Relaxed structures from a DFT study of interstitial Hf in Si (Fd-3m)

They can include metastable forms and reference structures, such as a clean host or a free molecule. Learned potentials proposed many of the starting structures, and made any amorphous part.

A periodic cell (HfSi256, charge +1, net moment 1 μB), relaxed in r2SCAN:
257
Lattice="-10.8885 10.8885 10.8885 10.8885 -10.8885 10.8885 10.8885 10.8885 -10.8885" pbc="T T T"
Si 8.143 10.903 -8.134
Si 6.8 9.519 -6.792
Si 5.443 5.442 -5.444
Si 13.667 8.104 -5.372
Si 8.162 8.159 -5.44
Si 10.856 10.904 -5.421
Si 8.068 13.697 -5.347
Si 6.801 6.8 -4.079
Si 12.229 6.781 -4.058
Si 4.078 9.524 -4.079
Si 9.513 9.519 -4.078
Si 6.769 12.231 -4.048
Si 10.889 2.719 -2.72
Si 16.332 2.722 -2.724
Si 8.166 5.442 -2.721
Si 13.613 5.432 -2.711
Si 5.443 8.165 -2.721
Si 10.885 8.169 -2.713
Si 2.719 10.888 -2.721
Si 8.164 10.886 -2.71
Si 5.424 13.614 -2.703
Si 9.529 1.359 -1.361
Si 14.97 1.365 -1.361
Si 6.807 4.081 -1.36
Si 12.246 4.077 -1.355
Si 4.081 6.806 -1.36
Si 9.522 6.804 -1.358
Si 1.359 9.527 -1.361
Si 6.8 9.524 -1.357
Si 4.071 12.246 -1.35
Si 2.773 2.78 -0.052
Si 10.889 0 0.001
Si 16.326 0.003 0.004
Si 8.169 2.722 -0.001
Si 13.609 2.72 0.004
Si 10.888 5.445 0
Si 5.451 5.451 -0.003
Si 2.722 8.168 0
Si 8.165 8.167 0.002
Si 0.001 10.888 0.001
Si 5.442 10.888 0.002
Si 10.887 10.887 0.003
Si 2.715 13.609 0.006
Si 0.002 16.321 -0.004
Si 1.455 1.395 1.267
Si 1.377 17.678 1.344
Si 9.53 -1.358 1.362
Si 14.967 -1.36 1.362
Si 6.811 1.36 1.36
Si 12.248 1.359 1.362
Si 17.696 1.369 1.358
Si 4.101 4.101 1.379
Si 9.528 4.084 1.361
Si 14.969 4.086 1.358
Si 1.36 6.811 1.361
Si 6.807 6.808 1.365
Si 12.248 6.805 1.36
Si -1.36 9.529 1.36
Si 4.083 9.527 1.362
Si 9.527 9.526 1.362
Si 1.357 12.248 1.365
Si 6.806 12.247 1.361
Si -1.36 14.967 1.361
Si 4.088 14.965 1.358
Si 10.889 -2.721 2.72
Si 16.323 -2.72 2.725
Hf 0 0.017 2.721
Si 2.856 -0.02 2.731
Si 8.171 0.001 2.723
Si 13.607 -0.001 2.723
Si 5.463 2.73 2.724
Si 10.888 2.721 2.719
Si 16.324 2.721 2.72
Si 8.172 5.448 2.721
Si 13.609 5.445 2.72
Si 2.724 5.457 2.725
Si 0 8.17 2.722
Si 5.445 8.169 2.723
Si 10.89 8.167 2.721
Si -2.721 10.889 2.719
Si 2.721 10.888 2.721
Si 8.167 10.888 2.722
Si -0.003 13.607 2.725
Si 5.446 13.607 2.721
Si -2.726 16.317 2.724
Si 2.725 16.321 2.719
Si -0.004 18.978 2.726
Si -0.041 2.805 2.763
Si 9.528 -4.081 4.079
Si 14.968 -4.084 4.088
Si 1.498 -1.449 4.117
Si 6.81 -1.361 4.081
Si 12.248 -1.363 4.084
Si 4.115 1.384 4.104
Si 9.529 1.363 4.083
Si 14.967 1.36 4.082
Si 1.375 4.102 4.102
Si 6.817 4.091 4.086
Si 12.25 4.08 4.078
Si -1.36 6.809 4.082
Si 4.087 6.812 4.087
Si 9.531 6.807 4.082
Si -4.08 9.527 4.078
Si 1.361 9.529 4.082
Si 6.806 9.529 4.082
Si -1.364 12.248 4.085
Si 4.081 12.249 4.079
Si 1.361 14.967 4.082
Si -1.377 17.673 4.099
Si -1.467 1.52 4.19
Si 8.169 -2.722 5.443
Si 13.607 -2.722 5.445
Si 10.888 0 5.443
Si 16.32 -0.002 5.445
Si 2.729 2.727 5.447
Si 8.17 2.723 5.445
Si 13.608 2.721 5.443
Si 5.446 5.446 5.443
Si 10.889 5.439 5.436
Si 0.002 5.458 5.449
Si -2.721 8.169 5.442
Si 2.72 8.169 5.445
Si 8.167 8.167 5.441
Si 0.002 10.889 5.443
Si 5.44 10.888 5.438
Si -2.724 13.607 5.446
Si 2.722 13.608 5.443
Si -0.003 16.317 5.447
Si 5.462 0.004 5.451
Si 6.807 -4.081 6.803
Si 12.245 -4.081 6.803
Si 9.528 -1.36 6.804
Si 4.103 -1.342 6.825
Si 1.363 1.369 6.802
Si 6.816 1.364 6.814
Si 12.249 1.358 6.803
Si -1.346 4.111 6.833
Si 4.087 4.087 6.808
Si 9.533 4.081 6.803
Si 14.968 4.081 6.803
Si -4.081 6.808 6.803
Si 1.363 6.813 6.813
Si 6.807 6.807 6.803
Si 12.252 6.795 6.792
Si -1.356 9.528 6.801
Si 4.079 9.532 6.801
Si 9.529 9.528 6.8
Si -4.082 12.244 6.804
Si 1.361 12.249 6.806
Si 6.796 12.252 6.794
Si -1.365 14.964 6.811
Si 4.081 14.97 6.803
Si 10.893 8.157 8.148
Si 8.16 10.892 8.149
Si 8.166 -5.443 8.164
Si 13.613 -5.438 8.159
Si 5.453 -2.724 8.175
Si 10.887 -2.72 8.165
Si 2.717 0.004 8.172
Si 8.172 0 8.17
Si 0.001 2.721 8.174
Si 5.446 2.722 8.167
Si 10.889 2.718 8.164
Si 2.722 5.446 8.167
Si 8.164 5.438 8.16
Si 13.609 5.441 8.163
Si -2.726 5.46 8.182
Si -5.441 8.168 8.163
Si 0.001 8.172 8.17
Si 5.435 8.164 8.157
Si -2.715 10.888 8.161
Si 2.723 10.89 8.168
Si -5.439 13.613 8.16
Si 6.802 -6.802 9.523
Si 12.231 -6.787 9.509
Si 4.081 -4.082 9.529
Si 9.522 -4.076 9.523
Si 1.36 -1.36 9.532
Si 6.809 -1.357 9.531
Si -1.36 1.36 9.532
Si 4.082 1.365 9.528
Si 9.531 1.361 9.529
Si -4.082 4.081 9.531
Si 1.363 4.086 9.529
Si 6.807 4.082 9.529
Si 12.251 4.076 9.522
Si -6.797 6.796 9.518
Si -1.356 6.814 9.535
Si 4.081 6.807 9.528
Si 9.542 6.791 9.512
Si -4.07 9.524 9.517
Si 1.362 9.531 9.529
Si 6.785 9.546 9.507
Si -6.791 12.234 9.512
Si 8.093 8.103 10.832
Si 10.88 10.869 10.754
Si 8.164 -8.162 10.881
Si 5.443 -5.443 10.887
Si 10.885 -5.431 10.885
Si 2.722 -2.722 10.889
Si 8.165 -2.719 10.89
Si 5.442 0.001 10.887
Si -2.721 2.721 10.891
Si 2.718 2.72 10.89
Si 8.167 2.72 10.888
Si -5.441 5.441 10.89
Si 0.002 5.445 10.89
Si 5.432 5.432 10.886
Si -8.154 8.155 10.875
Si -2.719 8.17 10.892
Si 2.72 8.167 10.888
Si -5.425 10.885 10.877
Si 9.494 9.44 12.111
Si 9.509 -6.787 12.235
Si 6.797 -4.075 12.247
Si 4.081 -1.358 12.248
Si 6.804 1.361 12.249
Si -1.356 4.08 12.249
Si -4.071 6.795 12.247
Si -6.769 9.498 12.219
Si 1.36 1.359 12.25
Si 4.076 4.077 12.252
Si 1.362 6.806 12.25
Si 6.78 6.781 12.27
Si 8.161 -5.43 13.608
Si 5.44 -2.717 13.609
Si 2.721 0 13.609
Si 0.002 2.721 13.61
Si 5.441 2.718 13.609
Si -2.715 5.439 13.609
Si 2.722 5.445 13.611
Si -5.426 8.157 13.606
Si 6.777 -6.777 14.956
Si 4.074 -4.075 14.966
Si 1.359 -1.359 14.969
Si -1.362 1.363 14.969
Si 4.082 1.359 14.97
Si -4.081 4.081 14.966
Si 1.361 4.084 14.97
Si 6.799 4.075 14.975
Si -6.79 6.791 14.957
Si 5.428 -5.429 16.336
Si 2.718 -2.719 16.329
Si -0.002 0.001 16.328
Si 5.449 -0.001 16.325
Si -2.724 2.722 16.328
Si 2.722 2.722 16.329
Si -5.438 5.438 16.334
Si 0 5.448 16.326
Si 4.093 -1.365 17.68
Si 1.361 1.36 17.687
Si -1.365 4.091 17.682
Si 4.081 4.081 17.692
Si 2.733 -0.004 19.035
Si -0.003 2.73 19.036
Si 1.391 -1.39 20.379
Si -1.383 1.384 20.383

A periodic cell (HfSi256, charge +1, net moment 1 μB), relaxed in HSE06:
257
Lattice="-10.8781 10.8781 10.8781 10.8781 -10.8781 10.8781 10.8781 10.8781 -10.8781" pbc="T T T"
Si 8.14 10.894 -8.125
Si 6.794 9.51 -6.786
Si 5.438 5.437 -5.439
Si 13.656 8.092 -5.363
Si 8.155 8.152 -5.436
Si 10.844 10.894 -5.421
Si 8.056 13.687 -5.337
Si 9.515 4.071 -4.073
Si 6.795 6.794 -4.076
Si 12.217 6.773 -4.053
Si 4.075 9.515 -4.075
Si 9.505 9.51 -4.075
Si 6.761 12.219 -4.042
Si 10.879 2.716 -2.717
Si 16.316 2.719 -2.721
Si 8.158 5.437 -2.719
Si 13.6 5.426 -2.707
Si 5.438 8.157 -2.719
Si 10.874 8.161 -2.71
Si 2.717 10.878 -2.718
Si 8.157 10.876 -2.708
Si 5.418 13.601 -2.699
Si 9.52 1.358 -1.359
Si 14.957 1.364 -1.359
Si 6.8 4.077 -1.358
Si 12.235 4.073 -1.353
Si 4.077 6.8 -1.358
Si 9.513 6.797 -1.357
Si 1.358 9.518 -1.359
Si 6.794 9.515 -1.355
Si 4.066 12.234 -1.347
Si 2.773 2.779 -0.054
Si 10.879 0 0.001
Si 16.312 0.003 0.005
Si 8.161 2.719 0
Si 13.596 2.717 0.004
Si 5.446 5.446 -0.003
Si 10.878 5.439 0
Si 2.719 8.161 0
Si 8.157 8.159 0.003
Si 0.001 10.878 0.001
Si 5.437 10.878 0.002
Si 10.876 10.877 0.003
Si 2.712 13.596 0.007
Si 0.002 16.306 -0.003
Si 1.455 1.395 1.264
Si 1.375 17.662 1.344
Si 9.521 -1.357 1.362
Si 14.953 -1.359 1.361
Si 6.805 1.358 1.36
Si 12.237 1.358 1.361
Si 17.681 1.367 1.359
Si 4.097 4.097 1.378
Si 9.519 4.08 1.36
Si 14.955 4.082 1.357
Si 1.359 6.804 1.361
Si 6.801 6.801 1.364
Si 12.237 6.799 1.359
Si -1.359 9.52 1.359
Si 4.079 9.518 1.361
Si 9.517 9.517 1.361
Si 1.355 12.236 1.364
Si 6.8 12.235 1.36
Si -1.359 14.952 1.36
Si 4.084 14.951 1.358
Si 10.879 -2.719 2.718
Si 16.307 -2.717 2.723
Hf 0.005 0.021 2.714
Si 2.861 -0.025 2.734
Si 8.163 0.001 2.721
Si 13.594 -0.001 2.721
Si 5.458 2.728 2.722
Si 10.878 2.718 2.717
Si 16.309 2.718 2.718
Si 8.164 5.443 2.719
Si 13.596 5.439 2.718
Si 2.722 5.452 2.723
Si -0.001 8.163 2.72
Si 5.44 8.161 2.72
Si 10.879 8.16 2.718
Si -2.719 10.879 2.717
Si 2.718 10.878 2.718
Si 8.16 10.878 2.719
Si -0.003 13.594 2.723
Si 5.441 13.594 2.718
Si -2.723 16.302 2.722
Si 2.722 16.306 2.717
Si -0.006 18.962 2.724
Si -0.047 2.808 2.767
Si 9.519 -4.077 4.076
Si 14.954 -4.081 4.084
Si 1.503 -1.45 4.113
Si 6.804 -1.36 4.078
Si 12.236 -1.361 4.08
Si 4.113 1.384 4.103
Si 9.521 1.361 4.08
Si 14.953 1.359 4.079
Si 1.374 4.1 4.1
Si 6.81 4.088 4.083
Si 12.238 4.076 4.074
Si -1.36 6.803 4.079
Si 4.083 6.806 4.084
Si 9.522 6.801 4.078
Si -4.076 9.519 4.074
Si 1.36 9.52 4.078
Si 6.8 9.52 4.078
Si -1.362 12.236 4.081
Si 4.077 12.237 4.075
Si 1.36 14.952 4.078
Si -1.377 17.656 4.096
Si -1.469 1.525 4.188
Si 10.879 -5.435 5.433
Si 8.161 -2.72 5.438
Si 13.595 -2.719 5.44
Si 5.457 0.003 5.446
Si 10.878 0 5.438
Si 16.305 -0.002 5.44
Si 2.725 2.724 5.442
Si 8.162 2.719 5.44
Si 13.595 2.718 5.438
Si 5.44 5.44 5.438
Si 10.878 5.433 5.431
Si 0.002 5.454 5.445
Si -2.719 8.162 5.438
Si 2.716 8.161 5.439
Si 8.159 8.159 5.436
Si 0.002 10.879 5.438
Si 5.434 10.878 5.432
Si -2.721 13.594 5.441
Si 2.72 13.595 5.439
Si -0.003 16.302 5.443
Si 6.8 -4.078 6.797
Si 12.234 -4.077 6.796
Si 9.519 -1.358 6.798
Si 4.1 -1.342 6.82
Si 1.361 1.367 6.795
Si 6.81 1.362 6.808
Si 12.238 1.357 6.797
Si -1.346 4.108 6.828
Si 4.083 4.083 6.802
Si 9.523 4.076 6.796
Si 14.953 4.077 6.797
Si -4.078 6.802 6.797
Si 1.361 6.807 6.807
Si 6.8 6.8 6.797
Si 12.239 6.788 6.785
Si -1.355 9.519 6.796
Si 4.074 9.522 6.795
Si 9.519 9.518 6.793
Si -4.078 12.233 6.797
Si 1.36 12.237 6.8
Si 6.789 12.241 6.787
Si 4.078 14.955 6.797
Si 10.882 8.148 8.139
Si 5.429 8.156 8.149
Si 8.151 10.882 8.14
Si 8.159 -5.438 8.157
Si 13.6 -5.432 8.151
Si 5.448 -2.722 8.168
Si 10.877 -2.717 8.157
Si 2.714 0.003 8.164
Si 8.165 0 8.163
Si 0.001 2.718 8.166
Si 5.44 2.719 8.159
Si 10.879 2.716 8.157
Si 2.719 5.44 8.159
Si 8.156 5.432 8.151
Si 13.596 5.436 8.155
Si -2.723 5.455 8.175
Si -5.437 8.16 8.156
Si 0.001 8.164 8.163
Si -2.712 10.878 8.153
Si 2.72 10.879 8.16
Si -5.434 13.6 8.153
Si 6.795 -6.796 9.515
Si 12.219 -6.781 9.5
Si 4.078 -4.078 9.52
Si 9.514 -4.072 9.515
Si 1.359 -1.359 9.523
Si 6.803 -1.356 9.523
Si -1.359 1.359 9.523
Si 4.078 1.364 9.519
Si 9.522 1.359 9.521
Si -4.078 4.077 9.522
Si 1.362 4.082 9.52
Si 6.8 4.077 9.52
Si 12.239 4.073 9.514
Si -6.791 6.789 9.51
Si -1.355 6.808 9.528
Si 4.077 6.8 9.52
Si 9.532 6.783 9.503
Si -4.066 9.515 9.509
Si 1.361 9.522 9.521
Si 6.778 9.537 9.498
Si -6.784 12.221 9.503
Si 10.863 10.853 10.737
Si 8.082 8.092 10.819
Si 8.155 -8.154 10.873
Si 5.438 -5.438 10.878
Si 10.875 -5.426 10.876
Si 2.719 -2.719 10.879
Si 8.158 -2.717 10.881
Si 5.437 0.001 10.877
Si -2.719 2.718 10.881
Si 2.715 2.717 10.879
Si 8.159 2.717 10.878
Si -5.436 5.436 10.88
Si 0.001 5.439 10.879
Si 5.426 5.426 10.876
Si -8.147 8.146 10.867
Si -2.716 8.162 10.883
Si 2.718 8.159 10.878
Si -5.42 10.874 10.867
Si 9.484 9.428 12.095
Si 9.498 -6.779 12.223
Si 6.79 -4.071 12.236
Si 4.077 -1.356 12.237
Si 1.358 1.358 12.239
Si 6.798 1.359 12.237
Si -1.355 4.076 12.237
Si 4.072 4.073 12.24
Si -4.066 6.788 12.236
Si 1.36 6.799 12.239
Si -6.761 9.487 12.207
Si 6.772 6.773 12.258
Si 8.153 -5.424 13.596
Si 5.434 -2.714 13.597
Si 2.718 0 13.597
Si 0.002 2.718 13.597
Si 5.436 2.716 13.597
Si -2.711 5.433 13.597
Si 2.719 5.439 13.598
Si -5.42 8.148 13.594
Si 6.769 -6.77 14.943
Si -6.783 6.783 14.943
Si 4.07 -4.07 14.952
Si 1.358 -1.357 14.955
Si -1.361 1.361 14.955
Si 4.078 1.358 14.956
Si -4.077 4.076 14.952
Si 1.36 4.08 14.956
Si 6.792 4.071 14.961
Si 5.422 -5.423 16.321
Si 2.714 -2.716 16.314
Si -0.002 0.001 16.312
Si 5.444 0 16.31
Si -2.721 2.719 16.313
Si 2.72 2.719 16.314
Si -5.432 5.432 16.319
Si 4.089 -1.363 17.664
Si 1.36 1.358 17.671
Si -1.364 4.088 17.665
Si 4.077 4.077 17.675
Si 2.73 -0.004 19.017
Si -0.003 2.728 19.018
Si 1.39 -1.391 20.358
Si -1.384 1.384 20.362

A periodic cell (HfSi256, charge +1, net moment 3 μB), relaxed in HSE06:
257
Lattice="-10.8781 10.8781 10.8781 10.8781 -10.8781 10.8781 10.8781 10.8781 -10.8781" pbc="T T T"
Si 9.501 6.781 -6.781
Si 6.78 9.502 -6.781
Si 8.152 8.153 -5.433
Si 9.515 4.072 -4.073
Si 6.793 6.794 -4.074
Si 12.221 6.777 -4.057
Si 4.071 9.516 -4.073
Si 9.501 9.502 -4.061
Si 6.776 12.222 -4.057
Si 10.877 2.716 -2.717
Si 16.315 2.719 -2.721
Si 8.158 5.438 -2.718
Si 13.6 5.429 -2.708
Si 5.437 8.159 -2.718
Si 10.875 8.155 -2.706
Si 2.715 10.878 -2.717
Si 8.154 10.876 -2.706
Si 5.428 13.601 -2.708
Si 9.518 1.358 -1.358
Si 14.949 1.363 -1.365
Si 6.8 4.078 -1.358
Si 12.233 4.074 -1.354
Si 4.077 6.801 -1.358
Si 9.515 6.794 -1.352
Si 1.357 9.519 -1.358
Si 6.793 9.516 -1.352
Si 4.073 12.234 -1.354
Si 2.789 2.79 -0.07
Si 10.878 0 0.002
Si 16.303 0.003 -0.003
Si 8.16 2.72 0.001
Si 13.594 2.718 0.002
Si 10.877 5.437 0.004
Si 5.449 5.45 -0.002
Si 2.719 8.161 0.001
Si 8.16 8.161 0.003
Si -0.001 10.879 0.002
Si 5.436 10.878 0.004
Si 2.717 13.595 0.002
Si 0.002 16.304 -0.003
Si 17.658 1.377 1.343
Si 1.452 1.453 1.267
Si 1.376 17.659 1.343
Si 9.52 -1.359 1.361
Si 14.952 -1.359 1.361
Si 6.803 1.36 1.361
Si 12.236 1.36 1.361
Si 4.101 4.102 1.377
Si 9.518 4.078 1.363
Si 14.949 4.085 1.357
Si 1.359 6.804 1.361
Si 6.804 6.805 1.364
Si 12.235 6.801 1.36
Si -1.36 9.521 1.361
Si 4.077 9.519 1.363
Si 9.518 9.519 1.362
Si 1.359 12.237 1.361
Si 6.8 12.236 1.36
Si -1.36 14.953 1.361
Si 4.084 14.95 1.357
Si 10.878 -2.718 2.72
Si 16.303 -2.723 2.723
Hf -0.001 0 2.72
Si 2.798 0 2.72
Si 8.162 0 2.72
Si 13.593 0 2.72
Si 18.957 0 2.72
Si 5.452 2.724 2.723
Si 10.878 2.719 2.72
Si 16.303 2.724 2.717
Si -0.001 2.799 2.72
Si 8.162 5.442 2.72
Si 13.593 5.442 2.719
Si 2.723 5.453 2.723
Si -0.001 8.163 2.72
Si 5.441 8.163 2.72
Si 10.878 8.16 2.72
Si -2.719 10.879 2.72
Si 2.718 10.879 2.72
Si 8.159 10.879 2.72
Si -0.001 13.594 2.72
Si 5.441 13.594 2.719
Si -2.724 16.304 2.723
Si 2.723 16.304 2.717
Si -0.001 18.958 2.72
Si 9.518 -4.078 4.077
Si 14.949 -4.085 4.083
Si 6.803 -1.359 4.079
Si 12.236 -1.359 4.079
Si 4.097 1.377 4.097
Si 9.52 1.36 4.079
Si 14.952 1.36 4.079
Si 1.376 4.098 4.097
Si 6.806 4.085 4.083
Si 12.237 4.078 4.077
Si -1.36 6.804 4.079
Si 4.084 6.807 4.083
Si 9.52 6.801 4.079
Si -4.079 9.519 4.077
Si 1.359 9.521 4.079
Si 6.8 9.521 4.079
Si -1.36 12.237 4.079
Si 4.077 12.238 4.077
Si 1.359 14.953 4.079
Si 1.452 -1.452 4.173
Si -1.453 1.453 4.173
Si 10.877 -5.436 5.436
Si 16.315 -5.44 5.439
Si 8.16 -2.719 5.439
Si 13.594 -2.717 5.438
Si 5.452 0.003 5.443
Si 10.878 0 5.438
Si 16.303 -0.002 5.443
Si 2.725 2.726 5.445
Si 8.161 2.718 5.438
Si 13.595 2.72 5.439
Si 5.44 5.441 5.439
Si 10.878 5.437 5.435
Si 0.002 5.453 5.443
Si -2.72 8.162 5.439
Si 2.717 8.162 5.438
Si 8.158 8.159 5.437
Si -5.437 10.878 5.436
Si -0.001 10.879 5.438
Si 5.436 10.879 5.436
Si -2.718 13.595 5.438
Si 2.719 13.596 5.439
Si -0.003 16.304 5.443
Si 2.79 -2.79 5.51
Si -0.001 0 5.519
Si -2.791 2.79 5.51
Si 9.515 -6.793 6.792
Si 6.8 -4.077 6.798
Si 12.233 -4.073 6.794
Si 9.518 -1.357 6.798
Si 4.101 -1.343 6.822
Si 1.376 1.377 6.818
Si 6.806 1.363 6.805
Si 12.237 1.358 6.798
Si -1.344 4.102 6.822
Si 4.084 4.085 6.804
Si 9.522 4.074 6.794
Si 14.955 4.078 6.798
Si -4.078 6.802 6.798
Si 1.362 6.807 6.805
Si 6.8 6.801 6.797
Si 12.24 6.794 6.792
Si -6.794 9.516 6.792
Si -1.358 9.519 6.798
Si 4.073 9.523 6.794
Si 9.518 9.519 6.794
Si -4.075 12.234 6.794
Si 1.357 12.238 6.798
Si 6.793 12.241 6.792
Si 4.077 14.956 6.798
Si 13.6 -5.428 8.148
Si 8.155 5.429 8.148
Si 5.428 8.156 8.148
Si 10.88 8.155 8.145
Si 8.154 10.881 8.145
Si -5.429 13.601 8.148
Si 8.158 -5.437 8.157
Si 5.449 -2.722 8.17
Si 10.877 -2.715 8.156
Si 2.723 0.003 8.173
Si 8.162 0.001 8.162
Si 0.002 2.724 8.173
Si 5.44 2.72 8.161
Si 10.878 2.716 8.156
Si 2.719 5.441 8.161
Si 13.597 5.438 8.157
Si -2.723 5.45 8.17
Si -5.438 8.159 8.157
Si 0 8.163 8.162
Si -2.716 10.878 8.156
Si 2.715 10.879 8.156
Si 9.501 -9.501 9.5
Si 6.793 -6.794 9.514
Si 12.221 -6.776 9.496
Si 4.077 -4.077 9.521
Si 9.515 -4.071 9.513
Si 1.359 -1.359 9.524
Si 6.804 -1.355 9.524
Si -1.36 1.36 9.524
Si 4.084 1.363 9.526
Si 9.52 1.36 9.52
Si -4.078 4.078 9.521
Si 1.362 4.085 9.526
Si 6.8 4.077 9.52
Si 12.24 4.072 9.513
Si -6.795 6.794 9.514
Si -1.356 6.805 9.524
Si 4.076 6.801 9.52
Si 9.535 6.777 9.496
Si -9.502 9.502 9.5
Si -4.072 9.516 9.513
Si 1.359 9.521 9.52
Si 6.776 9.536 9.496
Si -6.777 12.222 9.496
Si 8.087 8.088 10.808
Si 8.152 -8.152 10.873
Si 5.437 -5.437 10.879
Si 10.875 -5.425 10.875
Si 2.719 -2.719 10.881
Si 8.16 -2.716 10.88
Si -0.001 0 10.882
Si 5.441 0.001 10.882
Si -2.72 2.72 10.881
Si 2.717 2.718 10.881
Si 8.158 2.717 10.879
Si -5.438 5.438 10.879
Si 0 5.442 10.882
Si 5.428 5.429 10.876
Si -8.153 8.153 10.873
Si -2.717 8.161 10.88
Si 2.716 8.159 10.879
Si -5.426 10.876 10.875
Si 9.425 9.426 12.145
Si 9.501 -6.78 12.221
Si 6.793 -4.071 12.235
Si 4.077 -1.357 12.239
Si 1.359 1.36 12.24
Si 6.8 1.36 12.241
Si -1.358 4.078 12.239
Si 4.073 4.074 12.242
Si -4.072 6.794 12.235
Si 1.359 6.801 12.241
Si -6.781 9.502 12.221
Si 6.776 6.777 12.255
Si 8.154 -5.425 13.595
Si 5.436 -2.715 13.598
Si 2.718 0 13.598
Si -0.001 2.719 13.598
Si 5.436 2.716 13.598
Si -2.716 5.437 13.598
Si 2.715 5.437 13.598
Si -5.426 8.155 13.595
Si 6.776 -6.776 14.941
Si -6.777 6.777 14.941
Si 4.073 -4.073 14.954
Si 1.359 -1.359 14.956
Si -1.36 1.36 14.956
Si 4.077 1.358 14.958
Si -4.074 4.074 14.954
Si 1.357 4.078 14.958
Si 6.793 4.072 14.961
Si 5.428 -5.428 16.32
Si 2.717 -2.717 16.315
Si -0.001 0 16.314
Si -2.718 2.718 16.315
Si 2.719 2.72 16.315
Si -5.429 5.429 16.32
Si 1.359 1.36 17.672
Si 4.077 4.078 17.675
Si 2.723 -0.002 19.024
Si -0.003 2.724 19.024
Si -0.001 0 21.678
